Relaxed structures: P-3m1 MgO2H2(0001) on F-43m GaAs(111)B

7 cells of MgO2H2(0001) on 4 of GaAs(111)B, with [41-50] along [10-1]; the film is strained by −3.2% and −3.2% in the plane and +1.3% along its normal. The learned potential PET-MAD placed the film on the substrate, for up to three pairs of terminations. DFT then relaxed up to 6 Å on each side of the interface, with the rest of the substrate held and the rest of the film rigid, and the same atoms of each slab alone.

The interface (28 As, 28 Ga, 56 H, 28 Mg and 56 O atoms), relaxed in r2SCAN+rVV10:
196
Lattice="7.9899 0 0 -3.9949 6.9194 0 0 0 53.76" pbc="T T F"
Ga 2.153 5.671 6.85
As -0.003 0.291 6.938
Ga 3.992 2.481 6.854
As -1.746 3.308 6.936
As 1.741 3.31 6.935
Ga -2.154 5.673 6.854
As 0 6.915 6.998
Ga 0.002 0.004 9.419
Ga -1.991 3.454 9.419
Ga 1.993 3.455 9.416
Ga 0.003 6.918 9.493
As 1.993 1.155 10.283
As 6.001 1.155 10.284
As 0.002 4.604 10.283
As 3.996 4.611 10.273
Ga 1.998 1.153 12.72
Ga 5.992 1.153 12.72
Ga 0 4.613 12.72
Ga 3.995 4.613 12.72
As 0 2.307 13.536
As 3.995 2.307 13.536
As -1.998 5.766 13.536
As 1.998 5.766 13.536
Ga 0 2.307 15.982
Ga 3.995 2.307 15.982
Ga -1.998 5.766 15.982
Ga 1.998 5.766 15.982
As 0 0 16.797
As 3.995 0 16.797
As -1.997 3.46 16.797
As 1.997 3.46 16.797
Ga 0 0 19.244
Ga 3.995 0 19.244
Ga -1.997 3.46 19.244
Ga 1.997 3.46 19.244
As 1.998 1.153 20.059
As 5.992 1.153 20.059
As 0 4.613 20.059
As 3.995 4.613 20.059
Ga 1.998 1.153 22.506
Ga 5.992 1.153 22.506
Ga 0 4.613 22.506
Ga 3.995 4.613 22.506
As 4.005 2.31 23.19
As 0 2.306 23.322
As -2.002 5.766 23.329
As 1.982 5.765 23.437
Ga 4.152 2.39 25.553
Ga -0.067 2.277 25.772
Ga -2.095 5.746 25.78
Ga 2.08 5.876 25.966
As 2.063 3.387 26.502
As 3.882 0.12 26.572
As -1.996 3.47 26.725
As 0.052 0.062 26.823
Ga 2.925 1.792 28.156
H 4.971 2.531 28.935
H -0.913 3.168 28.882
H 2.035 4.303 28.89
H 4.903 5.278 28.929
H -0.093 6.156 28.938
H 6.826 0.147 29
H 1.026 0.8 28.972
O 1.656 1.232 29.6
O 4.271 2.232 29.563
O -0.807 3.12 29.846
O 2.081 4.192 29.848
O 4.947 5.203 29.89
O -0.154 6.131 29.902
O 6.708 0.203 29.961
Mg 0.934 2.859 30.789
Mg 3.791 3.862 30.831
Mg -1.322 4.794 30.842
Mg 3.264 0.783 30.949
Mg 1.537 5.792 30.939
Mg 6.143 1.823 30.953
Mg -3.631 6.729 31.053
O 2.673 2.472 31.834
O 5.493 3.467 31.929
O 4.96 0.55 31.994
O -0.114 1.53 31.978
O 0.374 4.455 31.989
O -1.886 6.44 32.013
O 3.226 5.42 32.059
H 2.586 2.503 32.79
H 0.014 1.663 32.921
H 5.306 3.549 32.868
H 0.2 4.268 32.915
H -1.675 6.371 32.948
H 5.01 0.612 32.952
H 3.174 5.297 33.01
H 6.759 0.177 33.573
H 1.572 1.022 33.579
H 4.292 2.157 33.57
H -1.008 3.086 33.596
H 1.927 4.148 33.579
H 4.94 5.25 33.576
H 0.005 6.028 33.591
O 6.646 0.174 34.527
O 1.509 1.162 34.527
O 4.363 2.151 34.527
O -0.773 3.139 34.527
O 2.08 4.128 34.527
O 4.934 5.116 34.527
O -0.203 6.105 34.527
Mg 3.221 0.833 35.589
Mg 6.075 1.821 35.589
Mg 0.939 2.81 35.589
Mg 3.792 3.798 35.589
Mg -1.344 4.787 35.589
Mg 1.509 5.775 35.589
Mg -3.627 6.763 35.589
O 4.933 0.502 36.652
O -0.203 1.49 36.652
O 2.65 2.479 36.652
O 5.504 3.467 36.652
O 0.367 4.456 36.652
O 3.221 5.444 36.652
O -1.915 6.433 36.652
H 4.935 0.504 37.616
H -0.201 1.493 37.616
H 2.652 2.481 37.616
H 5.506 3.47 37.616
H 0.369 4.458 37.616
H 3.223 5.447 37.616
H -1.913 6.435 37.616
H 6.647 0.175 38.195
H 1.51 1.164 38.195
H 4.364 2.152 38.195
H -0.772 3.141 38.195
H 2.081 4.129 38.195
H 4.935 5.118 38.195
H -0.202 6.106 38.195
O 6.646 0.174 39.158
O 1.509 1.162 39.158
O 4.363 2.151 39.158
O -0.773 3.139 39.158
O 2.08 4.128 39.158
O 4.934 5.116 39.158
O -0.203 6.105 39.158
Mg 3.221 0.833 40.221
Mg 6.075 1.821 40.221
Mg 0.939 2.81 40.221
Mg 3.792 3.798 40.221
Mg -1.344 4.787 40.221
Mg 1.509 5.775 40.221
Mg -3.627 6.763 40.221
O 4.933 0.502 41.284
O -0.203 1.49 41.284
O 2.65 2.479 41.284
O 5.504 3.467 41.284
O 0.367 4.456 41.284
O 3.221 5.444 41.284
O -1.915 6.433 41.284
H 4.935 0.504 42.247
H -0.201 1.493 42.247
H 2.652 2.481 42.247
H 5.506 3.47 42.247
H 0.369 4.458 42.247
H 3.223 5.447 42.247
H -1.913 6.435 42.247
H 6.655 0.181 42.868
H 1.518 1.17 42.868
H 4.372 2.159 42.868
H -0.765 3.147 42.868
H 2.089 4.136 42.868
H 4.942 5.124 42.868
H -0.194 6.112 42.868
O 6.657 0.182 43.826
O 1.52 1.171 43.826
O 4.374 2.159 43.826
O -0.762 3.147 43.826
O 2.091 4.136 43.826
O 4.945 5.125 43.826
O -0.192 6.113 43.826
Mg 3.231 0.84 44.898
Mg 6.085 1.828 44.898
Mg 0.948 2.817 44.898
Mg 3.802 3.805 44.898
Mg -1.335 4.793 44.898
Mg 1.519 5.782 44.898
Mg -3.618 6.771 44.898
O 4.943 0.509 45.949
O -0.194 1.498 45.949
O 2.66 2.486 45.949
O 5.513 3.474 45.949
O 0.377 4.463 45.949
O 3.231 5.452 45.949
O -1.906 6.44 45.949
H 4.954 0.516 46.902
H -0.182 1.504 46.902
H 2.672 2.493 46.902
H 5.525 3.482 46.902
H 0.389 4.47 46.902
H 3.242 5.459 46.902
H -1.894 6.447 46.902

The strained slab of P-3m1 MgO2H2(0001) alone (56 H, 28 Mg and 56 O atoms), relaxed in r2SCAN+rVV10:
140
Lattice="7.9899 0 0 -3.9949 6.9194 0 0 0 32" pbc="T T F"
H 6.653 0.171 6.993
H 1.516 1.159 6.993
H 4.37 2.148 6.993
H -0.767 3.137 6.993
H 2.087 4.125 6.993
H 4.94 5.114 6.993
H -0.196 6.102 6.993
O 6.648 0.175 7.947
O 1.512 1.163 7.947
O 4.365 2.152 7.947
O -0.771 3.14 7.947
O 2.083 4.129 7.947
O 4.936 5.117 7.947
O -0.2 6.106 7.947
Mg 3.224 0.834 9.003
Mg 6.078 1.822 9.004
Mg 0.941 2.811 9.003
Mg 3.795 3.799 9.003
Mg -1.342 4.788 9.003
Mg 1.512 5.776 9.003
Mg -3.624 6.765 9.004
O 4.936 0.504 10.07
O -0.2 1.493 10.07
O 2.653 2.481 10.07
O 5.507 3.47 10.07
O 0.371 4.458 10.07
O 3.224 5.447 10.07
O -1.912 6.435 10.07
H 4.935 0.505 11.029
H -0.201 1.494 11.029
H 2.652 2.482 11.029
H 5.506 3.471 11.029
H 0.369 4.459 11.029
H 3.223 5.448 11.029
H -1.913 6.436 11.029
H 6.646 0.176 11.662
H 1.509 1.165 11.662
H 4.363 2.153 11.662
H -0.774 3.142 11.662
H 2.08 4.13 11.662
H 4.933 5.119 11.662
H -0.203 6.107 11.662
O 6.645 0.177 12.621
O 1.508 1.165 12.621
O 4.362 2.154 12.621
O -0.774 3.142 12.621
O 2.079 4.131 12.621
O 4.933 5.119 12.621
O -0.204 6.107 12.621
Mg 3.22 0.835 13.684
Mg 6.074 1.824 13.684
Mg 0.937 2.812 13.684
Mg 3.791 3.801 13.684
Mg -1.345 4.789 13.684
Mg 1.508 5.778 13.684
Mg -3.628 6.766 13.684
O 4.932 0.505 14.747
O -0.204 1.493 14.747
O 2.649 2.482 14.747
O 5.503 3.47 14.747
O 0.366 4.459 14.747
O 3.22 5.447 14.747
O -1.916 6.436 14.747
H 4.934 0.507 15.71
H -0.202 1.495 15.71
H 2.651 2.484 15.71
H 5.505 3.472 15.71
H 0.368 4.461 15.71
H 3.222 5.449 15.71
H -1.915 6.438 15.71
H 6.646 0.178 16.29
H 1.509 1.167 16.29
H 4.363 2.155 16.29
H -0.774 3.144 16.29
H 2.08 4.132 16.29
H 4.933 5.121 16.29
H -0.203 6.109 16.29
O 6.645 0.177 17.253
O 1.508 1.165 17.253
O 4.362 2.154 17.253
O -0.774 3.142 17.253
O 2.079 4.131 17.253
O 4.933 5.119 17.253
O -0.204 6.107 17.253
Mg 3.22 0.835 18.316
Mg 6.074 1.824 18.316
Mg 0.937 2.812 18.316
Mg 3.791 3.801 18.316
Mg -1.345 4.789 18.316
Mg 1.508 5.778 18.316
Mg -3.628 6.766 18.316
O 4.932 0.505 19.379
O -0.204 1.493 19.379
O 2.649 2.482 19.379
O 5.503 3.47 19.379
O 0.366 4.459 19.379
O 3.22 5.447 19.379
O -1.916 6.436 19.379
H 4.934 0.507 20.342
H -0.202 1.495 20.342
H 2.651 2.484 20.342
H 5.505 3.472 20.342
H 0.368 4.461 20.342
H 3.222 5.449 20.342
H -1.915 6.438 20.342
H 6.654 0.184 20.963
H 1.517 1.173 20.963
H 4.371 2.161 20.963
H -0.766 3.15 20.963
H 2.088 4.138 20.963
H 4.941 5.127 20.963
H -0.195 6.115 20.963
O 6.656 0.185 21.921
O 1.519 1.173 21.921
O 4.373 2.162 21.921
O -0.764 3.15 21.921
O 2.09 4.139 21.921
O 4.944 5.127 21.921
O -0.193 6.116 21.921
Mg 3.23 0.842 22.993
Mg 6.083 1.831 22.993
Mg 0.947 2.819 22.993
Mg 3.801 3.808 22.993
Mg -1.336 4.796 22.993
Mg 1.518 5.785 22.993
Mg -3.619 6.773 22.993
O 4.942 0.512 24.043
O -0.195 1.5 24.043
O 2.659 2.489 24.043
O 5.512 3.477 24.043
O 0.376 4.466 24.043
O 3.23 5.454 24.043
O -1.907 6.443 24.043
H 4.953 0.519 24.997
H -0.183 1.507 24.997
H 2.67 2.496 24.997
H 5.524 3.484 24.997
H 0.388 4.473 24.997
H 3.241 5.461 24.997
H -1.895 6.45 24.997

The interface (28 As, 28 Ga, 56 H, 28 Mg and 56 O atoms), relaxed in r2SCAN+rVV10:
196
Lattice="7.9899 0 0 -3.9949 6.9194 0 0 0 56" pbc="T T F"
As -2.003 5.761 6.553
Ga -2.003 3.704 8.111
Ga -3.782 6.794 8.12
Ga -0.223 6.79 8.122
As 5.984 1.148 8.64
Ga 1.994 3.463 8.995
As 1.994 1.129 9.259
As -0.03 4.619 9.26
As 4.017 4.624 9.263
Ga 5.992 1.155 11.357
Ga 1.997 1.166 11.681
Ga 0.011 4.606 11.681
Ga 3.985 4.607 11.684
As 0 2.307 12.415
As 3.995 2.307 12.415
As -1.998 5.766 12.415
As 1.998 5.766 12.415
Ga 0 2.307 14.862
Ga 3.995 2.307 14.862
Ga -1.998 5.766 14.862
Ga 1.998 5.766 14.862
As 0 0 15.677
As 3.995 0 15.677
As -1.997 3.46 15.677
As 1.997 3.46 15.677
Ga 0 0 18.123
Ga 3.995 0 18.123
Ga -1.997 3.46 18.123
Ga 1.997 3.46 18.123
As 1.998 1.153 18.939
As 5.992 1.153 18.939
As 0 4.613 18.939
As 3.995 4.613 18.939
Ga 1.998 1.153 21.385
Ga 5.992 1.153 21.385
Ga 0 4.613 21.385
Ga 3.995 4.613 21.385
As 0 2.307 22.201
As 3.995 2.307 22.201
As -1.998 5.766 22.201
As 1.998 5.766 22.201
Ga -0.005 2.289 24.646
Ga -2.017 5.776 24.648
Ga 2.009 5.782 24.647
Ga 3.988 2.311 24.671
As 7.987 0.002 25.434
As -1.972 3.476 25.478
As 1.959 3.484 25.474
As -0.006 6.89 25.481
Ga -0.002 0.005 27.858
Ga 3.979 0.512 27.872
Ga 2.433 3.214 27.86
Ga 5.547 3.204 27.868
As 1.913 1.137 28.95
As 6.055 1.106 28.945
As 3.987 4.696 28.937
H 0.256 0.005 31.438
H 0.866 2.851 31.429
H -1.573 4.9 31.431
H 1.419 6.003 31.43
H 3.097 0.975 31.456
H 5.922 1.923 31.471
H 3.688 3.945 31.457
O 3.112 0.961 32.412
O 5.952 1.957 32.427
O 0.824 2.927 32.381
O 3.671 3.925 32.413
O -1.484 4.918 32.382
O 1.395 5.922 32.381
O -3.746 6.902 32.393
Mg 2.531 2.609 33.449
Mg 0.245 4.588 33.388
Mg 3.099 5.578 33.437
Mg -2.036 6.566 33.443
Mg 4.815 0.636 33.47
Mg -0.323 1.625 33.454
Mg 5.377 3.6 33.465
O 6.53 0.3 34.529
O 1.386 1.291 34.528
O 4.235 2.281 34.542
O -0.887 3.281 34.509
O 1.945 4.262 34.501
O 4.809 5.254 34.526
O -0.325 6.222 34.509
H 6.556 0.315 35.488
H 1.492 1.289 35.481
H 4.219 2.299 35.501
H -0.834 3.313 35.467
H 1.885 4.295 35.458
H 4.727 5.296 35.481
H -0.348 6.094 35.46
H 0.276 0.047 36.118
H 3.185 0.886 36.121
H 5.957 1.984 36.115
H 0.838 2.898 36.116
H 3.624 3.932 36.116
H -1.576 4.889 36.121
H 1.392 5.962 36.116
O 3.099 0.965 37.074
O 5.952 1.954 37.074
O 0.816 2.942 37.074
O 3.669 3.931 37.074
O -1.467 4.919 37.074
O 1.386 5.908 37.074
O -3.75 6.896 37.074
Mg 4.81 0.636 38.137
Mg -0.326 1.624 38.137
Mg 2.528 2.613 38.137
Mg 5.381 3.601 38.137
Mg 0.245 4.59 38.137
Mg 3.098 5.578 38.137
Mg -2.038 6.567 38.137
O 6.522 0.305 39.2
O 1.386 1.294 39.2
O 4.239 2.282 39.2
O -0.897 3.271 39.2
O 1.957 4.259 39.2
O 4.81 5.248 39.2
O -0.326 6.236 39.2
H 6.524 0.307 40.163
H 1.388 1.296 40.163
H 4.241 2.284 40.163
H -0.895 3.273 40.163
H 1.959 4.261 40.163
H 4.812 5.25 40.163
H -0.324 6.238 40.163
H 3.099 0.967 40.743
H 5.953 1.956 40.743
H 0.816 2.944 40.743
H 3.67 3.933 40.743
H -1.466 4.921 40.743
H 1.387 5.91 40.743
H -3.749 6.898 40.743
O 3.099 0.965 41.706
O 5.952 1.954 41.706
O 0.816 2.942 41.706
O 3.669 3.931 41.706
O -1.467 4.919 41.706
O 1.386 5.908 41.706
O -3.75 6.896 41.706
Mg 4.81 0.636 42.769
Mg -0.326 1.624 42.769
Mg 2.528 2.613 42.769
Mg 5.381 3.601 42.769
Mg 0.245 4.59 42.769
Mg 3.098 5.578 42.769
Mg -2.038 6.567 42.769
O 6.522 0.305 43.832
O 1.386 1.294 43.832
O 4.239 2.282 43.832
O -0.897 3.271 43.832
O 1.957 4.259 43.832
O 4.81 5.248 43.832
O -0.326 6.236 43.832
H 6.524 0.307 44.795
H 1.388 1.296 44.795
H 4.241 2.284 44.795
H -0.895 3.273 44.795
H 1.959 4.261 44.795
H 4.812 5.25 44.795
H -0.324 6.238 44.795
H 3.107 0.973 45.416
H 5.961 1.962 45.416
H 0.825 2.95 45.416
H 3.678 3.939 45.416
H -1.458 4.927 45.416
H 1.395 5.916 45.416
H -3.741 6.904 45.416
O 3.109 0.974 46.373
O 5.963 1.962 46.373
O 0.827 2.951 46.373
O 3.68 3.939 46.373
O -1.456 4.928 46.373
O 1.397 5.916 46.373
O -3.739 6.905 46.373
Mg 4.82 0.643 47.445
Mg -0.316 1.631 47.445
Mg 2.537 2.62 47.445
Mg 5.391 3.608 47.445
Mg 0.254 4.597 47.445
Mg 3.108 5.585 47.445
Mg -2.029 6.574 47.445
O 6.532 0.312 48.496
O 1.395 1.301 48.496
O 4.249 2.289 48.496
O -0.887 3.278 48.496
O 1.966 4.266 48.496
O 4.82 5.255 48.496
O -0.317 6.243 48.496
H 6.543 0.319 49.45
H 1.407 1.308 49.45
H 4.261 2.296 49.45
H -0.876 3.285 49.45
H 1.978 4.273 49.45
H 4.831 5.262 49.45
H -0.305 6.25 49.45
